Relaxed structures from a DFT study of the reaction Be (adatom) + In (top layer) → Be (top layer) + In (adatom) (an adatom's exchange into the top layer) on clean InN(11-20)

They can include metastable forms and reference structures, such as a clean host or a free molecule. Learned potentials proposed many of the starting structures, and made any amorphous part.

A slab (BeH16In40N40), relaxed in r2SCAN+rVV10 with the first 32 atoms held:
97
Lattice="12.2549 0 0 0 11.4112 0 0 0 22.5" pbc="T T F"
H 4.277 2.294 6
H 10.405 2.294 6
H 1.85 5.147 6
H 7.978 5.147 6
H 4.277 8 6
H 10.405 8 6
H 1.85 10.852 6
H 7.978 10.852 6
H 1.5 2.487 6.607
H 7.627 2.487 6.607
H 4.628 5.34 6.607
H 10.755 5.34 6.607
H 1.5 8.193 6.607
H 7.627 8.193 6.607
H 4.628 11.046 6.607
H 10.755 11.046 6.607
In 1.021 0 7.436
In 7.149 0 7.436
N 1.021 2.165 7.436
N 7.149 2.165 7.436
In 5.106 2.853 7.436
In 11.234 2.853 7.436
N 5.106 5.018 7.436
N 11.234 5.018 7.436
In 1.021 5.706 7.436
In 7.149 5.706 7.436
N 1.021 7.87 7.436
N 7.149 7.87 7.436
In 5.106 8.558 7.436
In 11.234 8.558 7.436
N 5.106 10.723 7.436
N 11.234 10.723 7.436
In 4.064 0.04 9.198
In 10.173 0.043 9.171
N 4.116 2.202 9.237
N 10.233 2.206 9.234
In 2.073 2.891 9.199
In 8.188 2.891 9.203
N 2.015 5.048 9.232
N 8.133 5.054 9.236
In 4.055 5.742 9.199
In 10.18 5.74 9.198
N 4.129 7.905 9.234
N 10.234 7.904 9.229
In 2.087 8.597 9.175
In 8.196 8.596 9.197
N 2.027 10.761 9.217
N 8.131 10.764 9.244
N 1.067 7.888 10.91
N 11.241 10.751 10.904
In 7.104 0.048 10.992
In 1.017 0.07 10.951
N 1.045 2.235 10.981
N 7.157 2.219 10.978
In 5.105 2.905 10.997
In 11.246 2.911 10.982
N 5.058 5.073 10.991
N 11.198 5.075 10.98
In 1.008 5.727 10.994
In 7.114 5.75 10.982
N 7.178 7.921 10.98
In 5.119 8.6 10.995
In 11.28 8.573 10.971
N 5.062 10.771 10.985
In 10.183 0.007 12.645
In 2.027 8.599 12.742
N 2.03 10.755 12.721
In 4.048 0.052 12.807
N 4.066 2.217 12.791
N 10.215 2.156 12.758
In 8.198 2.899 12.785
N 1.976 5.049 12.844
N 8.173 5.067 12.756
In 4.021 5.74 12.815
In 10.191 5.808 12.798
N 4.071 7.904 12.783
N 10.327 7.972 12.827
In 8.266 8.587 12.758
N 8.148 10.757 12.775
In 2.018 2.865 12.855
Be 11.446 8.692 13.871
In 11.422 3.016 14.32
In 5.294 3.052 14.335
In 6.986 5.898 14.331
In 0.689 6.055 14.293
N 0.659 8.101 14.261
In 5.328 8.738 14.306
N 11.143 10.32 14.303
In 0.735 11.356 14.292
In 6.967 0.18 14.407
N 0.954 1.991 14.522
N 7.191 2.232 14.546
N 11.153 5.028 14.548
N 7.249 7.945 14.543
N 5.063 10.767 14.548
N 5.08 5.092 14.559
In 9.492 10.349 15.672
